Relaxed structures from a DFT study of SiH2SiH2 adsorbed on Si-terminated TaSi2(10-12)

They can include metastable forms and reference structures, such as a clean host or a free molecule. Learned potentials proposed many of the starting structures, and made any amorphous part.

A slab (H4Si62Ta27), relaxed in rev-vdW-DF2 with the first 45 atoms held:
93
Lattice="14.3049 0 0 -4.6427 10.6756 0 0 0 25" pbc="T T F"
Si 10.787 1.638 6
Si 6.519 2.264 6.038
Si -0.298 5.197 6
Si 9.74 5.822 6.038
Si 2.923 8.755 6
Si -1.344 9.381 6.038
Si 13.721 0.529 6.488
Si 2.636 4.087 6.488
Si 5.857 7.646 6.488
Ta 8.317 0.564 6.88
Si 4.068 1.101 6.86
Ta 11.538 4.123 6.88
Si 7.289 4.66 6.86
Ta 0.454 7.681 6.88
Si 10.509 8.218 6.86
Ta 0.257 3.004 7.31
Ta 3.478 6.563 7.31
Ta 6.698 10.121 7.31
Ta 1.67 0.107 7.74
Ta 4.891 3.665 7.74
Ta 8.112 7.224 7.74
Si 9.069 3.049 7.759
Si -2.015 6.607 7.759
Si 1.205 10.166 7.759
Si 12.182 1.921 8.132
Si 1.098 5.48 8.132
Si 4.319 9.038 8.132
Si 6.761 2.045 8.581
Si 2.493 2.671 8.62
Si 9.981 5.604 8.581
Si 5.714 6.229 8.62
Si -1.103 9.162 8.581
Si 8.935 9.788 8.62
Si 9.695 0.936 9.069
Si -1.389 4.494 9.069
Si 1.831 8.053 9.069
Si 0.042 1.508 9.442
Si 3.263 5.067 9.442
Si 6.483 8.625 9.442
Ta 4.291 0.971 9.461
Ta 7.512 4.53 9.461
Ta 10.733 8.088 9.461
Ta 10.536 3.411 9.891
Ta -0.548 6.97 9.891
Ta 2.672 10.528 9.891
Ta 11.942 0.518 10.304
Si 5.042 3.439 10.312
Ta 0.865 4.067 10.299
Si 8.251 6.986 10.296
Ta 4.081 7.629 10.3
Si -2.798 10.576 10.334
Si 8.174 2.326 10.692
Si 11.404 5.873 10.691
Si 0.305 9.446 10.727
Si 12.769 3.079 11.175
Si 1.682 6.64 11.166
Si 9.119 9.561 11.162
Si 4.918 10.191 11.163
Si 2.697 2.444 11.258
Si 5.92 6.016 11.262
Si 5.656 1.353 11.708
Si 8.864 4.904 11.711
Si -2.206 8.474 11.77
Ta 0.277 1.422 12.003
Ta 3.504 4.969 12.018
Ta 6.739 8.518 12.021
Si 10.396 1.904 12.203
Si -0.706 5.498 12.218
Si 2.547 9.027 12.193
Ta 9.727 7.349 12.349
Ta 6.545 3.786 12.386
Ta 3.312 0.249 12.499
Ta 7.921 0.902 12.828
Ta 11.119 4.432 12.81
Si 4.352 7.38 12.938
Ta 0.095 8.034 12.896
Si 12.237 0.231 12.956
Si 1.081 3.793 12.954
Si 4.19 2.726 13.195
Si 7.396 6.223 13.231
Si -3.837 9.818 13.209
Si 1.695 6.143 13.546
Si 12.708 2.587 13.576
Si 8.864 3.304 13.617
Si -2.354 6.756 13.637
Si 4.905 9.752 13.564
Si 1.077 10.447 13.601
H 3.261 0.47 14.496
H 0.105 8.42 14.843
Si -2.466 10.084 15.035
Si -1.384 8.03 15.314
H 1.64 0.206 16.18
H -1.067 7.363 16.613

A slab (H4Si62Ta27), relaxed in rev-vdW-DF2 with the first 45 atoms held:
93
Lattice="14.3049 0 0 -4.6427 10.6756 0 0 0 25" pbc="T T F"
Si 10.787 1.638 6
Si 6.519 2.264 6.038
Si -0.298 5.197 6
Si 9.74 5.822 6.038
Si 2.923 8.755 6
Si -1.344 9.381 6.038
Si 13.721 0.529 6.488
Si 2.636 4.087 6.488
Si 5.857 7.646 6.488
Ta 8.317 0.564 6.88
Si 4.068 1.101 6.86
Ta 11.538 4.123 6.88
Si 7.289 4.66 6.86
Ta 0.454 7.681 6.88
Si 10.509 8.218 6.86
Ta 0.257 3.004 7.31
Ta 3.478 6.563 7.31
Ta 6.698 10.121 7.31
Ta 1.67 0.107 7.74
Ta 4.891 3.665 7.74
Ta 8.112 7.224 7.74
Si 9.069 3.049 7.759
Si -2.015 6.607 7.759
Si 1.205 10.166 7.759
Si 12.182 1.921 8.132
Si 1.098 5.48 8.132
Si 4.319 9.038 8.132
Si 6.761 2.045 8.581
Si 2.493 2.671 8.62
Si 9.981 5.604 8.581
Si 5.714 6.229 8.62
Si -1.103 9.162 8.581
Si 8.935 9.788 8.62
Si 9.695 0.936 9.069
Si -1.389 4.494 9.069
Si 1.831 8.053 9.069
Si 0.042 1.508 9.442
Si 3.263 5.067 9.442
Si 6.483 8.625 9.442
Ta 4.291 0.971 9.461
Ta 7.512 4.53 9.461
Ta 10.733 8.088 9.461
Ta 10.536 3.411 9.891
Ta -0.548 6.97 9.891
Ta 2.672 10.528 9.891
Ta 11.96 0.509 10.306
Si 5.035 3.44 10.299
Ta 0.86 4.073 10.3
Si 8.279 7.024 10.323
Ta 4.085 7.643 10.305
Si -2.811 10.576 10.312
Si 8.18 2.318 10.692
Si 11.402 5.885 10.732
Si 0.309 9.444 10.688
Si 12.768 3.086 11.166
Si 5.914 6.014 11.204
Si 1.698 6.64 11.159
Si 4.913 10.202 11.178
Si 2.706 2.463 11.25
Si 9.158 9.556 11.323
Si 8.889 4.895 11.632
Si 5.648 1.373 11.718
Si -2.245 8.5 11.74
Ta 0.273 1.431 12.019
Ta 3.514 4.969 12.021
Ta 6.721 8.533 12.029
Si 10.406 1.926 12.231
Si -0.655 5.473 12.179
Si 2.541 9.044 12.202
Ta 3.337 0.238 12.385
Ta 6.524 3.805 12.354
Ta 9.759 7.276 12.513
Ta 7.911 0.917 12.841
Ta 0.061 8.041 12.826
Si 1.148 3.842 12.94
Ta 11.141 4.499 12.947
Si 12.193 0.261 12.955
Si 4.336 7.383 12.956
Si 7.325 6.252 13.224
Si 4.126 2.667 13.252
Si -3.666 9.945 13.312
Si 12.797 2.636 13.571
Si 8.762 3.313 13.584
Si 1.718 6.24 13.567
Si -2.103 6.89 13.596
Si 4.857 9.737 13.586
Si 1.012 10.434 13.612
Si 9.44 5.644 14.556
H 11.042 4.97 14.796
Si 9.859 8.437 14.93
H 8.587 8.835 15.619
H 9.192 5.679 16.032
H -3.384 8.241 15.969

A slab (H4Si62Ta27), relaxed in rev-vdW-DF2 with the first 45 atoms held:
93
Lattice="14.3049 0 0 -4.6427 10.6756 0 0 0 25" pbc="T T F"
Si 10.787 1.638 6
Si 6.519 2.264 6.038
Si -0.298 5.197 6
Si 9.74 5.822 6.038
Si 2.923 8.755 6
Si -1.344 9.381 6.038
Si 13.721 0.529 6.488
Si 2.636 4.087 6.488
Si 5.857 7.646 6.488
Ta 8.317 0.564 6.88
Si 4.068 1.101 6.86
Ta 11.538 4.123 6.88
Si 7.289 4.66 6.86
Ta 0.454 7.681 6.88
Si 10.509 8.218 6.86
Ta 0.257 3.004 7.31
Ta 3.478 6.563 7.31
Ta 6.698 10.121 7.31
Ta 1.67 0.107 7.74
Ta 4.891 3.665 7.74
Ta 8.112 7.224 7.74
Si 9.069 3.049 7.759
Si -2.015 6.607 7.759
Si 1.205 10.166 7.759
Si 12.182 1.921 8.132
Si 1.098 5.48 8.132
Si 4.319 9.038 8.132
Si 6.761 2.045 8.581
Si 2.493 2.671 8.62
Si 9.981 5.604 8.581
Si 5.714 6.229 8.62
Si -1.103 9.162 8.581
Si 8.935 9.788 8.62
Si 9.695 0.936 9.069
Si -1.389 4.494 9.069
Si 1.831 8.053 9.069
Si 0.042 1.508 9.442
Si 3.263 5.067 9.442
Si 6.483 8.625 9.442
Ta 4.291 0.971 9.461
Ta 7.512 4.53 9.461
Ta 10.733 8.088 9.461
Ta 10.536 3.411 9.891
Ta -0.548 6.97 9.891
Ta 2.672 10.528 9.891
Ta 11.947 0.511 10.299
Si 5.062 3.453 10.331
Ta 0.862 4.081 10.301
Si 8.272 7.012 10.312
Ta 4.094 7.625 10.304
Si -2.823 10.556 10.309
Si 8.179 2.328 10.708
Si 11.393 5.887 10.692
Si 0.314 9.441 10.697
Si 2.689 2.45 11.19
Si 12.782 3.081 11.161
Si 1.688 6.647 11.179
Si 4.911 10.195 11.167
Si 5.924 5.984 11.296
Si 9.142 9.572 11.259
Si 5.639 1.349 11.661
Si -2.222 8.482 11.722
Si 8.838 4.918 11.753
Ta 0.288 1.406 12.022
Ta 3.489 4.975 12.023
Ta 6.71 8.539 12.02
Si 10.423 1.902 12.165
Si -0.68 5.484 12.201
Si 2.546 9.03 12.216
Ta 3.305 0.242 12.385
Ta 9.769 7.342 12.39
Ta 6.554 3.718 12.511
Ta 11.148 4.478 12.828
Ta 0.042 8.021 12.839
Si 12.221 0.27 12.946
Ta 7.876 0.934 12.862
Si 1.123 3.818 12.946
Si 4.341 7.385 12.951
Si 4.018 2.693 13.202
Si 7.374 6.341 13.265
Si -3.727 9.784 13.251
Si 12.793 2.664 13.564
Si 9.003 3.275 13.598
Si 1.631 6.17 13.584
Si -2.215 6.869 13.615
Si 4.89 9.786 13.582
Si 0.97 10.392 13.561
Si 6.495 2.294 14.824
Si 6.65 4.873 14.998
H 5.204 1.97 15.534
H 5.377 5.285 15.673
H 7.528 2.215 15.919
H 7.787 4.936 15.968

A slab (H4Si62Ta27), relaxed in rev-vdW-DF2 with the first 45 atoms held:
93
Lattice="14.3049 0 0 -4.6427 10.6756 0 0 0 25" pbc="T T F"
Si 10.787 1.638 6
Si 6.519 2.264 6.038
Si -0.298 5.197 6
Si 9.74 5.822 6.038
Si 2.923 8.755 6
Si -1.344 9.381 6.038
Si 13.721 0.529 6.488
Si 2.636 4.087 6.488
Si 5.857 7.646 6.488
Ta 8.317 0.564 6.88
Si 4.068 1.101 6.86
Ta 11.538 4.123 6.88
Si 7.289 4.66 6.86
Ta 0.454 7.681 6.88
Si 10.509 8.218 6.86
Ta 0.257 3.004 7.31
Ta 3.478 6.563 7.31
Ta 6.698 10.121 7.31
Ta 1.67 0.107 7.74
Ta 4.891 3.665 7.74
Ta 8.112 7.224 7.74
Si 9.069 3.049 7.759
Si -2.015 6.607 7.759
Si 1.205 10.166 7.759
Si 12.182 1.921 8.132
Si 1.098 5.48 8.132
Si 4.319 9.038 8.132
Si 6.761 2.045 8.581
Si 2.493 2.671 8.62
Si 9.981 5.604 8.581
Si 5.714 6.229 8.62
Si -1.103 9.162 8.581
Si 8.935 9.788 8.62
Si 9.695 0.936 9.069
Si -1.389 4.494 9.069
Si 1.831 8.053 9.069
Si 0.042 1.508 9.442
Si 3.263 5.067 9.442
Si 6.483 8.625 9.442
Ta 4.291 0.971 9.461
Ta 7.512 4.53 9.461
Ta 10.733 8.088 9.461
Ta 10.536 3.411 9.891
Ta -0.548 6.97 9.891
Ta 2.672 10.528 9.891
Ta 11.942 0.52 10.301
Si 5.05 3.443 10.323
Ta 0.865 4.072 10.296
Si 8.269 7.004 10.312
Ta 4.086 7.621 10.291
Si -2.821 10.564 10.32
Si 8.175 2.319 10.727
Si 11.397 5.892 10.692
Si 0.315 9.431 10.7
Si 12.775 3.084 11.164
Si 5.929 6.017 11.249
Si 1.684 6.626 11.159
Si 9.137 9.565 11.227
Si 4.922 10.189 11.156
Si 2.691 2.444 11.269
Si 5.648 1.332 11.695
Si 8.875 4.919 11.706
Si -2.221 8.479 11.726
Ta 0.267 1.408 12.023
Ta 3.495 4.989 12.005
Ta 6.73 8.518 12.029
Si 10.404 1.92 12.206
Si -0.702 5.467 12.198
Si 2.576 8.995 12.167
Ta 6.548 3.776 12.446
Ta 9.767 7.345 12.395
Ta 3.313 0.209 12.454
Ta 11.144 4.485 12.828
Ta 0.056 7.994 12.822
Si 12.2 0.274 12.94
Ta 7.93 0.909 12.903
Si 1.107 3.81 12.944
Si 4.35 7.357 12.933
Si 7.377 6.233 13.241
Si -3.78 9.794 13.248
Si 4.144 2.883 13.311
Si 12.744 2.643 13.57
Si 8.929 3.363 13.63
Si 1.664 6.165 13.574
Si -2.202 6.878 13.631
Si 4.931 9.734 13.553
Si 0.993 10.314 13.635
H 2.772 0.147 14.271
Si 6.393 2.286 14.598
Si 4.119 1.127 14.815
H 7.743 1.275 14.763
H 6.556 2.72 16.025
H 3.619 1.054 16.22

A slab (H4Si62Ta27), relaxed in rev-vdW-DF2 with the first 45 atoms held:
93
Lattice="14.3049 0 0 -4.6427 10.6756 0 0 0 25" pbc="T T F"
Si 10.787 1.638 6
Si 6.519 2.264 6.038
Si -0.298 5.197 6
Si 9.74 5.822 6.038
Si 2.923 8.755 6
Si -1.344 9.381 6.038
Si 13.721 0.529 6.488
Si 2.636 4.087 6.488
Si 5.857 7.646 6.488
Ta 8.317 0.564 6.88
Si 4.068 1.101 6.86
Ta 11.538 4.123 6.88
Si 7.289 4.66 6.86
Ta 0.454 7.681 6.88
Si 10.509 8.218 6.86
Ta 0.257 3.004 7.31
Ta 3.478 6.563 7.31
Ta 6.698 10.121 7.31
Ta 1.67 0.107 7.74
Ta 4.891 3.665 7.74
Ta 8.112 7.224 7.74
Si 9.069 3.049 7.759
Si -2.015 6.607 7.759
Si 1.205 10.166 7.759
Si 12.182 1.921 8.132
Si 1.098 5.48 8.132
Si 4.319 9.038 8.132
Si 6.761 2.045 8.581
Si 2.493 2.671 8.62
Si 9.981 5.604 8.581
Si 5.714 6.229 8.62
Si -1.103 9.162 8.581
Si 8.935 9.788 8.62
Si 9.695 0.936 9.069
Si -1.389 4.494 9.069
Si 1.831 8.053 9.069
Si 0.042 1.508 9.442
Si 3.263 5.067 9.442
Si 6.483 8.625 9.442
Ta 4.291 0.971 9.461
Ta 7.512 4.53 9.461
Ta 10.733 8.088 9.461
Ta 10.536 3.411 9.891
Ta -0.548 6.97 9.891
Ta 2.672 10.528 9.891
Ta 11.945 0.517 10.293
Si 5.046 3.447 10.307
Ta 0.866 4.079 10.317
Si 8.261 6.992 10.308
Ta 4.085 7.628 10.3
Si -2.805 10.567 10.321
Si 8.18 2.335 10.69
Si 11.394 5.887 10.699
Si 0.302 9.448 10.72
Si 2.715 2.432 11.211
Si 12.779 3.08 11.173
Si 1.708 6.659 11.213
Si 9.129 9.561 11.199
Si 4.919 10.184 11.15
Si 5.926 6.018 11.262
Si 5.647 1.361 11.721
Si 8.863 4.918 11.721
Si -2.238 8.492 11.699
Ta 0.266 1.393 12.024
Ta 3.517 4.962 12.015
Ta 6.727 8.519 12.018
Si 10.413 1.928 12.193
Si -0.646 5.451 12.228
Si 2.513 9.041 12.193
Ta 6.538 3.786 12.396
Ta 9.745 7.352 12.385
Ta 3.312 0.231 12.488
Ta 7.952 0.932 12.818
Ta 11.132 4.456 12.839
Si 12.203 0.254 12.932
Si 4.346 7.401 12.938
Ta 0.02 8.021 12.857
Si 1.173 3.704 12.951
Si 4.108 2.728 13.217
Si -3.869 9.795 13.235
Si 7.361 6.226 13.252
Si -2.265 6.829 13.54
Si 12.715 2.606 13.576
Si 8.872 3.311 13.615
Si 1.609 5.947 13.604
Si 4.975 9.81 13.553
Si 1.157 10.548 13.7
H 2.945 0.174 14.366
Si -0.71 9.556 14.721
Si 1.054 7.413 15.277
H 2.245 8.108 15.856
H -0.919 9.691 16.191
H 0.213 6.821 16.361
